Relaxed structures from a DFT study of interstitial Cl in amorphous In-Ga-Zn oxide (In:Ga:Zn = 1:2:1)

They can include metastable forms and reference structures, such as a clean host or a free molecule. Learned potentials proposed many of the starting structures, and made any amorphous part.

A periodic cell (ClGa36In18O99Zn18, charge -1), relaxed in r2SCAN:
172
Lattice="12.8074 0 0 0 12.8074 0 0 0 12.8074" pbc="T T T"
O 11.392 2.631 0.015
O 2.634 11.75 0.01
Ga 12.531 8.444 0.075
O 10.073 0.035 0.254
O 8.569 2.532 0.424
Ga 1.399 5.566 0.374
O 4.013 8.487 0.374
Zn 5.88 9.456 0.505
O 11.406 9.935 0.495
Ga 8.314 12.193 0.566
In 4.812 6.012 0.694
O 6.976 6.481 0.739
O 8.481 10.338 0.737
O 5.573 11.399 0.707
O 2.607 1.877 0.808
O 0.372 12.574 0.773
Ga 11.114 5.542 0.855
O 11.246 7.401 1.065
O 5.633 1.582 1.21
O 1.105 9.219 1.299
Zn 11.842 1.228 1.455
O 12.8 5.131 1.508
O 2.793 6.071 1.465
Ga 2.002 0.359 1.615
In 4.182 2.977 1.671
O 9.647 5.006 1.817
Ga 9.22 3.19 2.001
In 12.527 10.821 1.985
O 5.355 4.631 2.166
Zn 8.175 6.298 2.15
O 7.835 12.777 2.217
In 2.731 8.009 2.282
O 6.496 8.973 2.273
Ga 8.187 9.581 2.408
In 5.688 12.581 2.506
O 3.435 12.58 2.645
O 10.698 2.344 2.7
Ga 10.859 7.892 2.784
O 9.056 7.972 2.795
O 11.263 12.365 2.828
O 0.741 1.214 2.91
O 7.961 2.987 3.305
Zn 0.496 5.601 3.297
Zn 9.418 12.663 3.325
O 3.341 9.708 3.356
O 3.265 2.828 3.547
O 4.545 7.13 3.529
O 11.673 9.375 3.564
Ga 5.558 5.516 3.723
O 0.942 11.445 3.654
O 8.998 10.607 3.79
Ga 1.5 2.557 3.937
O 7.397 5.807 3.935
O 11.675 6.677 3.906
Ga 2.765 11.374 3.9
O 0.24 3.868 4.05
O 1.738 6.967 4.016
In 5.255 9.084 3.997
O 6.16 11.029 4.081
Ga 12.515 12.796 4.16
O 5.767 1.065 4.254
Ga 11.407 3.019 4.259
Ga 7.443 1.715 4.561
Zn 8.332 4.26 4.745
O 10.253 4.323 4.948
Ga 10.589 10.223 4.935
O 8.894 0.661 5.025
In 0.247 8.12 5.034
Zn 3.34 6.37 5.066
O 11.889 1.458 5.161
In 4.01 1.717 5.234
O 4.656 4.921 5.185
Ga 7.7 10.426 5.219
Zn 7.984 7.031 5.314
O 6.945 8.649 5.32
O 3.589 12.295 5.339
Ga 11.043 5.862 5.543
O 11.57 11.681 5.55
O 1.865 1.846 5.591
Zn 5.234 11.478 5.841
O 7.212 3.081 5.889
O 1.49 9.49 5.954
O 9.729 7.042 6.082
O 4.543 9.575 6.146
O 9.226 9.882 6.208
O 12.555 6.536 6.317
O 11.645 9.193 6.277
O 6.983 11.487 6.542
In 10.47 0.605 6.584
O 1.164 12.08 6.637
O 3.917 7.188 6.787
Ga 0.074 10.611 6.783
Ga 0.828 1.087 6.941
O 6.947 6.118 6.857
O 4.466 2.613 7.044
Cl 12.346 3.817 7.041
In 5.676 4.342 6.961
Ga 2.89 8.816 7.008
In 5.944 8.08 7.186
Ga 10.032 8.522 7.173
Zn 2.962 11.814 7.154
Zn 7.78 2.416 7.63
O 9.69 2.272 7.69
O 2.176 4.983 7.726
Ga 0.562 5.884 7.808
O 12.123 0.818 7.911
Zn 2.837 3.241 8.008
O 1.754 7.559 8.137
Ga 7.795 11.986 8.054
O 9.586 12.185 8.08
O 2.011 1.529 8.28
O 2.951 10.179 8.284
O 4.591 12.212 8.261
Ga 3.307 6.303 8.406
O 7.817 7.961 8.407
Ga 7.985 5.991 8.498
Zn 10.553 3.769 8.645
O 7.308 4.053 8.585
O 4.82 5.235 8.676
O 9.805 5.59 8.652
O 0.021 10.24 8.656
O 7.382 0.864 8.793
O 10.341 8.66 8.948
O 5.103 8.749 8.96
Ga 4.906 10.591 9.156
Zn 9.484 1.062 9.274
O 12.554 6.161 9.421
O 6.949 10.987 9.436
In 3.504 0.784 9.493
Ga 1.651 10.469 9.563
Zn 12.511 1.416 9.684
O 11.937 3.248 9.864
Ga 11.495 9.845 9.926
O 3.502 2.901 10.011
In 8.114 9.264 10.046
In 10.644 6.74 10.24
O 2.135 12.101 10.153
O 3.127 6.622 10.267
In 1.15 7.393 10.323
Zn 6.565 0.1 10.366
Ga 7.778 3.868 10.398
O 9.185 2.759 10.522
O 7.808 5.728 10.458
O 10.742 0.694 10.677
In 4.745 4.505 10.652
O 9.898 10.522 10.827
In 4.457 8.194 10.944
O 1.974 9.249 10.888
O 11.974 8.397 11.024
O 4.489 10.423 10.959
O 4.812 0.46 11.103
O 12.493 11.285 11.126
O 0.906 1.363 11.232
O 6.382 3.228 11.407
O 9.098 7.809 11.445
Ga 12.097 3.814 11.537
O 5.401 6.328 11.519
O 6.609 8.695 11.559
Ga 10.859 11.93 11.65
Ga 1.103 12.405 11.732
In 2.357 2.756 11.77
O 11.036 5.33 11.848
Ga 7.309 6.928 11.806
O 1.047 4.335 11.872
O 7.551 0.378 12.001
Ga 9.907 1.849 12.018
Ga 4.398 11.839 12.178
O 0.96 7.14 12.401
Zn 9.772 9.25 12.542
O 3.861 4.152 12.611
Ga 6.839 1.984 12.733
Zn 2.471 9.75 12.711

A periodic cell (ClGa36In18O99Zn18, charge -1), relaxed in HSE06:
172
Lattice="12.8074 0 0 0 12.8074 0 0 0 12.8074" pbc="T T T"
O 2.631 11.763 0.004
Ga 12.534 8.454 0.067
O 10.072 0.032 0.222
O 8.58 2.518 0.424
Ga 1.388 5.59 0.368
O 3.999 8.513 0.368
Zn 5.849 9.454 0.529
O 11.42 9.934 0.499
Ga 8.327 12.188 0.561
In 4.811 5.963 0.688
O 6.958 6.463 0.746
O 8.493 10.339 0.734
O 5.557 11.4 0.718
O 2.621 1.873 0.814
O 0.382 12.575 0.78
Ga 11.115 5.557 0.852
O 11.254 7.409 1.062
O 5.648 1.58 1.222
O 1.111 9.218 1.297
O 2.802 6.101 1.428
Zn 11.864 1.242 1.452
O 12.8 5.155 1.507
Ga 2.013 0.355 1.613
In 4.194 2.955 1.683
O 9.642 5.008 1.792
Ga 9.228 3.194 1.992
In 12.535 10.826 1.978
O 5.33 4.625 2.188
Zn 8.177 6.307 2.155
O 7.839 12.757 2.209
In 2.746 8.024 2.265
O 6.504 8.982 2.285
Ga 8.195 9.587 2.401
In 5.7 12.576 2.508
O 3.443 12.569 2.64
O 10.716 2.364 2.68
Ga 10.87 7.904 2.776
O 9.071 7.983 2.767
O 11.265 12.358 2.825
O 0.748 1.214 2.905
O 7.978 2.978 3.3
Zn 0.497 5.604 3.301
Zn 9.413 12.657 3.334
O 3.353 9.703 3.364
O 4.557 7.141 3.534
O 3.274 2.804 3.551
O 11.678 9.383 3.556
O 0.95 11.454 3.642
Ga 5.565 5.528 3.728
O 8.995 10.602 3.794
Ga 1.508 2.546 3.938
O 7.402 5.812 3.948
O 11.683 6.694 3.904
Ga 2.773 11.371 3.894
O 0.258 3.862 4.04
O 1.748 6.982 3.997
In 5.263 9.083 4.003
O 6.167 11.017 4.088
Ga 12.514 12.797 4.148
Ga 11.42 3.023 4.243
O 5.774 1.06 4.254
Ga 7.444 1.721 4.562
Zn 8.344 4.252 4.732
O 10.269 4.333 4.915
Ga 10.6 10.233 4.919
O 8.899 0.677 5.024
In 0.265 8.121 5.02
O 11.88 1.459 5.139
Zn 3.356 6.397 5.065
In 4.014 1.703 5.231
O 4.669 4.948 5.191
Ga 7.708 10.404 5.227
O 6.934 8.642 5.345
O 3.6 12.286 5.338
Zn 7.973 7.02 5.36
Ga 11.059 5.862 5.533
O 11.577 11.683 5.545
O 1.868 1.826 5.581
Zn 5.246 11.457 5.84
O 7.216 3.087 5.886
O 1.491 9.482 5.958
O 9.737 7.019 6.1
O 4.537 9.566 6.162
O 9.247 9.852 6.186
O 12.567 6.549 6.302
O 11.665 9.194 6.253
O 6.997 11.465 6.546
In 10.481 0.627 6.579
O 1.166 12.075 6.656
O 3.91 7.187 6.814
Ga 0.078 10.611 6.772
Ga 0.854 1.08 6.949
O 6.928 6.121 6.889
O 4.472 2.631 7.011
Cl 12.312 3.861 7.022
In 5.673 4.351 6.959
Ga 2.88 8.812 7.03
Ga 10.092 8.516 7.145
Zn 2.969 11.796 7.147
In 5.927 8.085 7.207
Zn 7.778 2.425 7.634
O 9.687 2.28 7.687
O 2.151 4.98 7.77
Ga 0.556 5.907 7.808
O 12.134 0.865 7.893
Zn 2.87 3.249 8.029
O 9.588 12.2 8.049
O 1.741 7.56 8.13
Ga 7.801 11.977 8.056
O 2.05 1.525 8.265
O 2.923 10.177 8.299
O 4.578 12.2 8.278
Ga 3.295 6.296 8.422
Ga 7.963 5.995 8.534
O 7.75 7.937 8.468
Zn 10.553 3.777 8.647
O 7.293 4.052 8.601
O 12.794 10.256 8.645
O 4.778 5.182 8.69
O 9.776 5.59 8.699
O 7.388 0.852 8.789
O 10.328 8.648 8.924
O 5.082 8.758 8.967
Ga 4.873 10.587 9.171
Zn 9.479 1.063 9.259
O 12.545 6.199 9.414
O 6.959 10.978 9.439
In 3.493 0.769 9.51
Ga 1.607 10.491 9.56
Zn 12.507 1.436 9.686
O 11.946 3.27 9.862
Ga 11.47 9.831 9.909
O 3.507 2.874 10.042
In 8.082 9.249 10.059
In 10.641 6.746 10.246
O 2.123 12.108 10.153
O 3.121 6.687 10.258
In 1.144 7.419 10.31
Zn 6.572 0.083 10.364
Ga 7.787 3.858 10.404
O 9.187 2.753 10.527
O 7.781 5.709 10.487
O 10.741 0.701 10.657
In 4.774 4.458 10.662
O 9.894 10.522 10.809
O 1.882 9.284 10.893
In 4.478 8.183 10.954
O 11.936 8.402 11.024
O 4.467 10.406 10.972
O 4.814 0.43 11.091
O 12.489 11.302 11.12
O 0.921 1.368 11.23
O 6.397 3.205 11.409
O 9.079 7.813 11.437
Ga 12.104 3.826 11.535
O 5.378 6.3 11.526
O 6.592 8.675 11.573
Ga 10.854 11.936 11.615
Ga 1.098 12.412 11.735
In 2.357 2.757 11.79
O 11.046 5.337 11.848
Ga 7.297 6.916 11.82
O 1.054 4.33 11.894
O 7.54 0.364 12.008
Ga 9.918 1.846 12.012
Ga 4.394 11.832 12.183
O 0.94 7.144 12.377
Zn 9.785 9.258 12.526
O 3.888 4.12 12.619
Ga 6.852 1.969 12.74
Zn 2.462 9.758 12.69
O 11.403 2.627 12.802

A periodic cell (Ga36In18O99Zn18), relaxed in r2SCAN:
171
Lattice="12.8074 0 0 0 12.8074 0 0 0 12.8074" pbc="T T T"
O 2.623 11.784 0.003
O 10.052 0.084 0.183
Ga 12.483 8.369 0.244
O 8.565 2.555 0.385
O 3.971 8.485 0.367
Ga 1.36 5.458 0.456
Zn 5.835 9.432 0.525
Ga 8.314 12.2 0.563
In 4.754 5.965 0.664
O 6.903 6.387 0.668
O 11.301 9.774 0.669
O 5.526 11.37 0.715
O 2.567 1.877 0.847
O 8.454 10.35 0.758
O 0.34 12.561 0.768
Ga 11.121 5.42 0.884
O 5.605 1.574 1.213
O 11.388 7.223 1.306
O 1.075 9.229 1.34
Zn 11.865 1.268 1.383
O 2.779 6 1.488
Ga 1.971 0.334 1.63
O 12.79 4.928 1.578
In 4.147 2.949 1.725
O 9.59 4.987 1.802
Ga 9.17 3.172 1.984
In 12.457 10.81 2.002
Zn 8.11 6.3 2.102
O 5.299 4.621 2.192
O 7.809 12.775 2.212
In 2.694 7.973 2.265
O 6.527 8.906 2.255
Ga 8.216 9.545 2.419
In 5.65 12.556 2.491
O 10.705 2.373 2.59
O 3.397 12.578 2.691
O 9.056 7.908 2.812
O 11.2 12.346 2.825
O 0.674 1.257 2.87
Ga 10.858 7.804 2.946
O 7.885 2.904 3.244
Zn 0.438 5.56 3.343
O 3.339 9.707 3.277
Zn 9.363 12.579 3.346
O 3.212 2.821 3.602
O 4.469 7.139 3.561
O 11.669 9.32 3.642
O 0.908 11.507 3.599
Ga 5.455 5.53 3.738
O 9.007 10.547 3.828
O 7.31 5.806 3.906
In 5.247 9.08 3.938
Ga 2.709 11.314 3.914
Ga 1.439 2.542 3.958
O 1.674 6.96 3.955
Ga 12.464 0.014 4.114
O 6.18 11.012 4.072
Ga 11.349 3.021 4.18
O 0.201 3.864 4.202
O 11.703 6.64 4.209
O 5.71 0.993 4.278
Ga 7.388 1.662 4.534
Zn 8.216 4.228 4.631
O 10.121 4.242 4.857
O 8.817 0.602 5.039
Ga 10.617 10.162 5.031
O 11.793 1.469 5.079
Zn 3.218 6.373 5.095
In 0.28 8.129 5.112
In 3.935 1.628 5.24
O 4.576 4.968 5.232
Ga 7.703 10.407 5.244
Zn 7.92 6.995 5.297
O 6.934 8.643 5.302
O 3.522 12.213 5.38
O 1.791 1.691 5.558
Ga 10.857 5.725 5.644
O 11.613 11.656 5.59
O 7.152 3.065 5.835
O 1.5 9.72 5.758
Zn 5.235 11.494 5.778
O 4.474 9.517 6.035
O 9.645 7.014 6.125
O 9.221 9.911 6.276
O 11.625 9.1 6.36
In 10.469 0.656 6.521
O 6.923 11.376 6.622
O 1.234 7.298 6.81
Ga 2.788 8.768 6.771
Ga 0.037 10.565 6.836
In 5.661 4.284 6.93
O 11.926 4.988 6.891
O 6.84 6.157 6.897
O 3.863 7.178 6.883
Ga 0.878 1.007 6.999
O 4.399 2.586 7.016
O 1.159 12.006 7.019
In 5.888 8.143 7.132
Zn 2.979 11.54 7.16
Ga 9.78 8.477 7.312
O 9.774 2.437 7.564
Zn 7.863 2.476 7.552
Ga 0.466 5.87 7.73
O 12.091 1.071 7.831
O 2.041 4.926 7.903
Ga 7.816 12.066 8.03
Zn 2.884 3.23 8.114
O 9.598 12.325 8.06
Zn 10.791 3.956 8.304
Ga 3.353 6.136 8.341
O 7.97 8.036 8.278
O 2.87 9.861 8.255
O 4.523 12.111 8.264
O 1.928 1.591 8.381
O 7.316 4.064 8.525
Ga 7.951 6.01 8.465
O 7.365 0.951 8.706
O 4.754 5.039 8.704
O 9.747 5.617 8.734
O 0.026 10.091 8.718
O 10.348 8.668 9.037
O 5.377 8.842 8.987
Zn 9.605 1.25 9.178
Ga 5.146 10.655 9.222
O 12.571 6.417 9.33
In 3.436 0.702 9.482
Ga 1.681 10.383 9.55
O 7.045 11.093 9.487
Zn 12.617 1.54 9.62
O 12.063 3.422 9.663
O 2.973 7.045 9.856
In 8.091 9.274 10.038
Ga 11.516 9.814 10.023
O 3.528 2.821 10.058
O 2.072 12.038 10.134
Zn 6.594 0.309 10.334
Ga 7.83 3.889 10.325
In 10.61 6.782 10.263
O 7.618 5.753 10.393
O 9.229 2.796 10.492
In 1.053 7.406 10.531
O 10.805 0.789 10.608
In 4.841 4.356 10.694
O 9.862 10.536 10.846
In 4.406 8.266 10.886
O 4.461 10.438 10.93
O 1.895 9.268 10.993
O 4.804 0.433 11.054
O 0.906 1.342 11.221
O 11.912 8.368 11.184
O 12.414 11.252 11.186
O 6.462 3.16 11.348
Ga 12.106 3.864 11.401
O 5.185 6.333 11.449
O 9.025 7.801 11.459
Ga 10.791 12.018 11.531
O 6.553 8.694 11.553
Ga 1.057 12.371 11.722
In 2.351 2.723 11.794
O 1.071 4.354 11.822
O 11.089 5.376 11.847
Ga 7.225 6.94 11.773
O 7.511 0.376 12.017
Ga 9.915 1.892 11.99
Ga 4.394 11.843 12.168
O 0.947 7.079 12.55
Zn 9.725 9.282 12.523
O 3.9 4.076 12.619
O 11.421 2.699 12.717
Ga 6.841 1.978 12.765
Zn 2.445 9.791 12.79
